Relaxed structures: amorphous Sb60As9Te31

A learned potential made each cell by melting and quenching, and DFT then relaxed it at 0 K.

A cell of the glass, with its volume free (As9Sb59Te31), relaxed in r2SCAN+rVV10:
99
Lattice="14.7575 0 0 0 14.7575 0 0 0 14.7575" pbc="T T T"
Te 7.979 10.915 0.119
Te 7.199 0.788 0.263
Te 10.556 3.969 0.275
Sb 0.705 7.929 0.331
As 2.752 11.517 0.584
Sb 7.843 3.629 0.75
Sb 4.959 7.473 0.747
Sb 4.603 13.425 0.948
As 4.357 2.738 1.034
Sb 10.704 9.898 1.164
Te 2.385 4.453 1.516
Te 13.448 2.295 1.601
Sb 0.406 12.567 1.625
Te 8.249 6.835 1.669
Te 13.61 9.292 2.141
Sb 0.994 0.599 2.246
Sb 11.124 7.203 2.189
Sb 10.77 1.005 2.266
Sb 4.101 9.877 2.271
Sb 6.555 11.638 2.757
Sb 8.059 14.488 2.754
Te 12.041 13.366 3.125
As 4.539 1.842 3.412
Te 5.553 5.213 3.624
Sb 3.478 14.093 3.598
Te 14.507 5.923 3.715
Sb 8.205 4.004 3.826
Sb 7 7.892 4.081
Te 8.971 10.178 4.257
Sb 0.212 3.219 4.502
Sb 2.452 6.669 4.47
Sb 2.073 9.511 4.5
Sb 6.877 1.513 4.724
Te 10.921 2.618 4.777
Sb 13.708 0.004 4.907
Sb 10.724 7.914 4.993
Sb 0.351 12.282 5.127
Sb 3.19 3.334 5.248
Sb 12.725 10.572 5.247
Te 5.158 12.526 5.281
Sb 8.573 6.214 5.895
Sb 9.655 13.318 5.938
Sb 12.964 6.256 6.422
Te 2.436 0.966 6.49
Sb 5.683 4.31 6.607
Sb 14.534 8.754 6.571
Sb 11.506 0.65 6.759
Sb 4.826 7.036 7.038
Sb 3.508 10.127 7.052
Sb 14.064 3.615 7.227
As 2.137 6.66 7.177
Sb 2.067 12.557 7.448
Te 11.476 11.806 7.539
Te 7.356 10.052 7.607
Sb 7.395 13.296 7.838
Te 7.294 1.44 8.106
As 1.676 4.433 8.224
Te 10.433 3.971 8.587
Sb 9.79 9.271 8.902
Sb 14.506 14.716 8.988
Sb 4.041 0.989 9.058
Te 4.518 3.814 9.27
Te 12.606 6.921 9.374
Sb 14.052 9.373 9.361
Sb 10 1.223 9.469
Sb 2.243 8.739 9.546
As 0.65 12.238 9.672
As 4.707 12.294 9.7
Sb 4.879 7.275 9.919
Te 8.285 7.081 10.24
Sb 6.15 9.921 10.216
As 8.62 13.365 10.228
Sb 0.724 5.567 10.521
Te 1.574 1.412 10.578
Sb 7.102 3.118 10.841
Sb 12.34 14.565 10.876
Te 13.659 3.393 11.092
Sb 11.079 4.74 11.22
Sb 12.219 11.705 11.238
Sb 9.438 10.972 11.281
Sb 2.65 12.824 11.383
Sb 6.387 13.119 11.695
Te 5.393 1.043 11.925
Te 9.725 2.321 12.184
Sb 2.798 4.381 12.197
Sb 2.775 10.09 12.168
Te 0.061 9.728 12.952
Te 3.235 7.016 13.162
Sb 8.614 7.057 13.192
Te 6.314 4.669 13.251
Te 11.036 8.67 13.306
Sb 6.403 9.018 13.51
Sb 12.871 0.952 13.609
Sb 14.629 13.357 13.636
As 12.357 11.939 13.89
Te 13.792 5.955 13.983
Sb 0.722 3.616 14.077
Te 10.662 14.004 14.254
Sb 2.752 0.823 14.721

A cell of the glass, with its volume free (As9Sb59Te31), relaxed in r2SCAN+rVV10:
99
Lattice="14.8851 0 0 0 14.8851 0 0 0 14.8851" pbc="T T T"
Sb 2.304 3.521 0.053
Sb 12.587 8.61 0.102
As 14.335 5.032 0.315
Te 4.382 10.28 0.335
As 6.932 13.29 0.382
Sb 13.305 14.362 0.432
Te 8.42 1.937 1.033
Sb 2.308 6.65 0.958
Sb 7.14 10.725 0.956
Sb 9.376 13.828 1.364
Te 0.019 10.649 1.525
Sb 12.199 1.896 1.561
Te 6.685 7.249 1.858
Sb 1.938 13.993 1.884
Sb 12.701 6.366 1.956
Te 10.657 11.143 1.997
Te 14.542 2.878 2.754
Te 4.112 0.652 2.853
Sb 4.109 7.782 2.902
Sb 12.882 12.689 2.861
Sb 9.771 4.593 3.1
Sb 6.873 4.567 3.234
Sb 0.094 7.419 3.346
Sb 2.084 11.484 3.352
Te 3.575 5.109 3.886
Sb 9.656 7.403 3.861
Te 7.731 13.575 4.247
Te 11.316 14.83 4.201
Sb 8.474 10.769 4.286
Sb 0.235 0.512 4.435
Sb 5.023 12.676 4.469
As 13.441 9.065 4.859
Sb 0.7 5.082 5.01
Sb 7.193 6.684 5.214
Sb 2.887 1.471 5.283
Te 6.955 2.17 5.297
Te 0.552 12.463 5.546
Sb 9.678 3.032 5.561
Sb 2.321 8.571 5.794
Te 5.889 10.29 5.843
Sb 11.529 7.608 6.064
Te 12.721 5.039 6.156
Te 10.343 11.105 6.419
Sb 3.611 13.937 6.743
As 14.749 8.429 6.837
Sb 12.244 14.165 6.805
Te 14.076 1.47 6.906
Sb 2.822 5.932 6.87
Te 8.888 5.389 7.22
As 9.939 0.413 7.648
Sb 5.333 2.922 7.64
Sb 3.135 10.508 7.736
Sb 8.522 12.962 7.679
Sb 7.855 8.39 8.225
Sb 0.178 10.695 8.231
Sb 5.819 0.096 8.318
As 5.57 7.029 8.413
Sb 13.432 5.237 9.037
Sb 1.901 2.301 9.075
Sb 7.708 3.531 9.123
Te 1.564 6.62 9.433
Te 12.267 7.782 9.557
Sb 12.077 11.64 9.57
Sb 1.844 14.223 9.66
Sb 4.082 8.781 9.825
Sb 6.45 10.582 9.941
Te 11.047 3.916 10.02
Te 13.06 14.302 10.107
Sb 10.295 0.258 10.304
Sb 9.366 12.379 10.378
Sb 6.327 5.557 10.64
As 8.406 7.262 10.645
Sb 14.732 8.952 10.637
As 4.372 14.665 10.567
Te 14.662 2.717 10.862
Sb 3.857 3.006 11.091
Te 2.027 11.353 11.141
Sb 5.001 12.373 11.826
Sb 10.54 5.996 11.957
Sb 7.153 1.001 12.139
Te 12.703 10.59 12.075
Sb 0.489 0.109 12.196
Sb 6.945 8.886 12.225
Sb 1.847 4.816 12.284
As 7.385 13.3 12.814
Sb 14.071 6.812 13.142
Te 3.632 6.995 13.132
Te 2.957 1.233 13.233
Te 8.364 4.616 13.158
Sb 9.629 1.983 13.314
Sb 9.012 10.319 13.6
Sb 0.945 12.225 13.59
Te 10.956 13.813 13.827
Sb 1.358 8.579 13.927
Te 12.622 3.414 14.011
Te 9.882 7.82 14.615
Sb 3.595 12.951 14.587
Sb 5.839 1.416 14.723
Te 5.108 4.113 14.661

A cell of the glass, with its volume free (As9Sb61Te31), relaxed in r2SCAN+rVV10:
101
Lattice="14.9732 0 0 0 14.9732 0 0 0 14.9732" pbc="T T T"
Sb 2.058 12.783 0.11
Sb 2.369 0.843 0.267
Sb 1.903 9.239 0.308
Te 4.889 12.549 0.282
Sb 13.002 1.243 0.417
Sb 5.344 5.542 0.412
Sb 1.034 6.45 0.514
Sb 9.454 14.55 0.542
Te 13.215 9.274 0.608
Sb 2.833 4.132 0.814
Te 9.348 11.747 0.865
Sb 9.006 3.513 0.996
Te 4.543 8.503 1.133
Te 8.946 7.821 1.394
Te 11.782 4.322 1.875
Sb 7.094 0.233 2.086
Sb 0.283 0.944 2.279
Te 11.442 0.08 2.516
Sb 7.553 5.627 2.521
Sb 14.176 11.438 2.518
Sb 14.205 7.426 2.624
Sb 0.266 3.766 3.035
Sb 7.085 12.515 3.033
Sb 4.159 12.485 3.104
Te 3.516 0.244 3.222
As 0.884 9.47 3.252
Sb 10.966 7.805 3.417
As 8.696 1.653 3.721
Sb 3.072 3.935 3.727
Te 3.076 6.772 3.971
As 10.123 10.186 4.343
Te 6.839 9.241 4.402
Sb 10.118 5.239 4.496
Te 6.603 3.109 4.644
Te 12.405 11.449 4.741
Te 0.88 12.669 4.86
As 8.55 12.744 5.196
Sb 5.822 6.786 5.282
As 14.208 3.371 5.46
Sb 3.514 9.799 5.551
Sb 5.689 0.67 5.796
Sb 12.879 5.752 5.767
Sb 14.45 0.099 5.878
Sb 0.675 10.013 6.048
Sb 8.524 0.273 6.074
Te 2.165 0.976 6.378
Te 8.593 6.428 6.685
Te 4.214 12.291 6.7
Sb 1.455 4.193 6.755
Sb 6.907 11.331 6.841
Sb 9.84 9.847 6.997
Te 10.962 2.474 7.071
Te 0.305 6.866 7.345
Te 4.357 7.936 7.648
Sb 7.782 3.97 7.86
Te 12.192 8.574 7.901
As 12.547 4.363 8.022
Sb 10.781 12.469 7.992
Te 4.919 4.212 8.152
Sb 13.382 11.174 8.401
Sb 5.477 1.382 8.674
Te 7.327 13.615 8.713
Te 14.114 14.715 8.696
Te 2.843 0.389 9.118
Sb 11.455 0.83 9.325
Sb 0.424 3.665 9.449
Sb 6.091 9.536 9.557
Sb 8.72 8.156 9.687
Te 1.806 9.741 9.715
Sb 1.449 6.32 10.019
Sb 11.383 5.418 10.207
Sb 8.484 5.289 10.319
As 10.206 11.626 10.469
Sb 3.787 11.924 10.895
Sb 7.617 11.99 10.958
Sb 8.359 1.565 11.101
Sb 12.445 2.913 11.209
Sb 2.551 2.743 11.277
Sb 5.629 5.837 11.31
Sb 13.087 10.8 11.293
Te 14.171 7.18 11.6
Sb 13.759 13.602 11.76
Sb 5.861 2.948 11.9
Sb 4.47 9.268 11.987
Sb 10.808 13.734 12.03
Te 4.654 14.551 12.157
Sb 0.767 10.071 12.302
Te 9.384 8.673 12.364
As 1.709 12.605 12.413
Te 3.028 5.453 12.615
Sb 7.41 14.324 12.762
Te 0.633 1.56 12.984
Sb 10.431 2.098 13.108
Sb 14.175 5.156 13.532
Sb 7.306 6.882 13.473
As 9.586 4.613 13.574
Sb 11.533 11.698 14.004
Sb 6.357 9.579 14.135
Te 6.262 2.732 14.679
Sb 11.574 6.128 14.665
Sb 13.74 13.471 14.65

A cell of the glass, with its volume free (As9Sb59Te31), relaxed in r2SCAN+rVV10:
99
Lattice="14.8492 0 0 0 14.8492 0 0 0 14.8492" pbc="T T T"
Sb 11.662 13.624 0.065
Te 5.002 10.99 0.183
Te 13.487 9.434 0.327
Sb 10.906 8.173 0.412
Sb 1.43 2.898 0.647
Sb 7.252 1.979 0.806
Te 1.094 12.584 0.899
Sb 14.804 5.43 1.024
Sb 3.77 7.549 1.46
As 8.138 6.667 1.703
Te 9.03 10.714 1.78
Sb 5.76 5.429 1.87
Sb 9.52 0.59 2.022
Te 13.959 3.04 2.353
Sb 6.648 13.199 2.513
Te 4.445 0.223 2.573
Sb 7.007 8.964 2.671
Sb 11.89 6.949 2.876
Te 10.531 3.135 2.972
Sb 1.024 14.465 2.996
Sb 1.713 6.337 3.13
Te 13.047 14.548 3.068
Sb 0.109 8.82 3.225
Sb 2.701 10.211 3.373
Te 12.661 11.142 3.396
Sb 9.359 5.777 3.965
As 11.113 9.124 4.26
Sb 4.058 3.602 4.363
Sb 8.184 14.76 4.476
Te 6.905 3.483 4.605
Te 5.47 11.774 4.674
Sb 1.333 12.266 4.845
Sb 9.694 12.335 4.876
Sb 0.205 3.009 5.104
Sb 3.512 0.896 5.248
As 10.682 1.996 5.345
Te 7.894 8.421 5.349
Sb 13.458 5.361 5.692
Sb 2.841 8.511 5.684
Sb 13.143 0.884 5.851
Sb 13.544 11.969 6.092
Sb 14.65 9.23 6.282
As 12.008 8.373 6.419
Sb 7.565 11.074 6.4
As 5.484 6.342 6.618
Te 5.808 0.859 6.836
Sb 11.128 4.129 6.833
Te 3.32 4.814 6.859
Sb 2.733 12.897 7.309
Sb 11.006 12.949 7.382
Sb 7.057 4.365 7.481
Te 3.803 10.276 7.717
Te 1.345 1.675 7.962
Sb 10.739 10.145 7.99
Sb 9.187 6.275 8.06
Sb 14.715 5.976 8.24
Te 12.156 2.141 8.504
Te 0.205 12.837 8.666
Sb 3.905 2.545 9.119
Sb 0.714 9.908 9.1
Sb 5.809 13.727 9.053
Sb 5.258 7.261 9.187
Te 7.787 8.555 9.231
Te 8.22 0.346 9.404
Sb 14.792 3.433 9.787
Sb 12.463 6.914 9.829
Sb 12.778 9.807 10.087
Te 1.895 7.342 10.274
As 8.834 4.967 10.435
Sb 6.153 4.823 10.54
Sb 9.414 12.62 10.648
Te 12.077 14.244 10.627
As 4.309 0.265 10.828
Te 6.675 11.451 11.073
Te 2.436 3.806 11.194
Sb 9.488 7.294 11.614
Te 2.281 11.644 11.619
Sb 6.386 1.634 11.878
Sb 3.938 8.159 12.145
Sb 10.457 1.874 12.173
Sb 14.052 6.169 12.181
Te 0.548 14.777 12.272
Te 10.67 10.68 12.547
Sb 14.578 8.944 12.612
Sb 13.058 12.499 12.611
Sb 4.515 13.03 12.867
Sb 9.377 14.23 13.105
Sb 14.486 2.462 13.2
Te 7.337 7.894 13.468
Te 11.537 5.812 13.616
Te 8.686 3.567 13.809
Sb 2.308 9.827 13.797
Sb 7.7 10.738 13.842
Te 4.512 2.607 13.934
Sb 3.081 6.073 13.903
As 6.906 14.741 13.939
As 5.54 5.039 13.987
Sb 2.431 14.636 14.356
Sb 12.047 1.648 14.567

A cell of the glass, with its volume free (As9Sb61Te31), relaxed in r2SCAN+rVV10:
101
Lattice="14.955 0 0 0 14.955 0 0 0 14.955" pbc="T T T"
As 12.803 4.208 0.105
Sb 5.337 1.038 0.273
Te 0.506 1.099 0.324
Te 3.746 8.929 0.819
Sb 10.477 11.123 1.062
Sb 9.998 1.158 1.151
Sb 1.735 5.236 1.223
Sb 12.775 9.278 1.173
Sb 7.663 2.901 1.294
Sb 8.218 9.025 1.374
Sb 11.396 6.152 1.705
Te 14.78 11.113 1.795
Sb 14.604 3.31 1.897
Sb 8.425 13.816 1.958
Te 13.22 14.882 2.007
Te 3.831 3.501 2.07
Sb 4.072 14.253 2.156
As 9.477 4.52 2.584
Te 6.615 11.061 2.811
Sb 5.694 7.108 3.058
Sb 2.306 1.316 3.356
Sb 11.033 2.554 3.449
Sb 10.546 12.623 3.545
Te 9.992 8.011 3.688
Sb 1.584 6.571 3.812
Te 2.698 10.032 3.773
Sb 6.371 14.638 3.903
Sb 6.679 2.523 4.001
Sb 8.14 6.021 4.552
Sb 4.029 5.388 4.785
As 1.317 13.801 4.775
Sb 8.625 10.845 4.902
As 0.39 4.523 5.064
Te 13.637 8.273 5.087
Sb 5.13 9.116 5.113
Sb 14.21 12.069 5.123
Te 12.931 5.554 5.221
Sb 9.105 1.739 5.449
Sb 3.373 12.37 5.781
Te 3.449 1.547 5.918
Te 13.819 1.785 6.011
Sb 1.349 10.358 6.279
Sb 11.49 9.55 6.509
Te 7.039 12.465 6.638
As 3.769 7.318 6.683
Sb 11.958 14.541 6.713
Te 9.529 4.086 6.915
Sb 7.804 7.973 6.894
Sb 1.147 0.049 7.179
Sb 1.358 4.578 7.583
As 13.922 13.009 7.648
Sb 5.944 3.994 7.872
Sb 9.741 12.25 7.997
Sb 10.365 7.413 8.131
Sb 1.072 7.384 8.179
Te 7.254 0.71 8.42
Sb 13.757 3.315 8.456
Sb 5.666 6.814 8.521
Sb 13.535 10.268 8.558
Te 3.304 13.408 8.632
Sb 7.735 10.341 8.807
Te 11.199 1.028 9.028
Te 3.787 2.915 9.479
Sb 2.966 10.678 9.504
Te 13.511 7.433 9.644
Sb 8.063 3.411 9.749
Sb 9.059 14.197 10.08
Te 0.142 1.49 10.259
Te 11.547 11.26 10.307
Te 2.668 7.345 10.534
Sb 5.362 0.761 10.606
As 0.574 10.995 10.608
Sb 9.735 8.941 10.712
Sb 13.242 14.199 10.702
Te 6.777 12.301 10.784
Te 7.999 6.196 11.032
Te 11.334 4.18 11.466
Sb 5.577 8.858 11.944
As 6.842 2.418 12.084
Te 0.537 4.607 12.128
Sb 0.517 8.787 12.135
Sb 4.783 4.045 12.333
Sb 11.981 7.037 12.324
Sb 3.952 11.254 12.273
Te 2.731 14.498 12.36
Sb 8.784 11.383 12.6
Sb 0.3 12.966 12.723
Sb 13.424 2.699 12.782
Te 11.577 14.784 12.923
Sb 8.859 4.818 13.34
Te 12.758 9.883 13.323
Sb 4.033 7.129 13.643
Te 6.806 14.051 13.716
Sb 3.001 2.028 13.807
As 7.04 9.939 13.94
Sb 14.226 6.253 14.059
Sb 1.81 10.598 14.122
Sb 9.939 7.238 14.423
Te 6.098 5.406 14.682
Sb 5.375 11.842 14.878
Sb 13.01 12.962 14.922
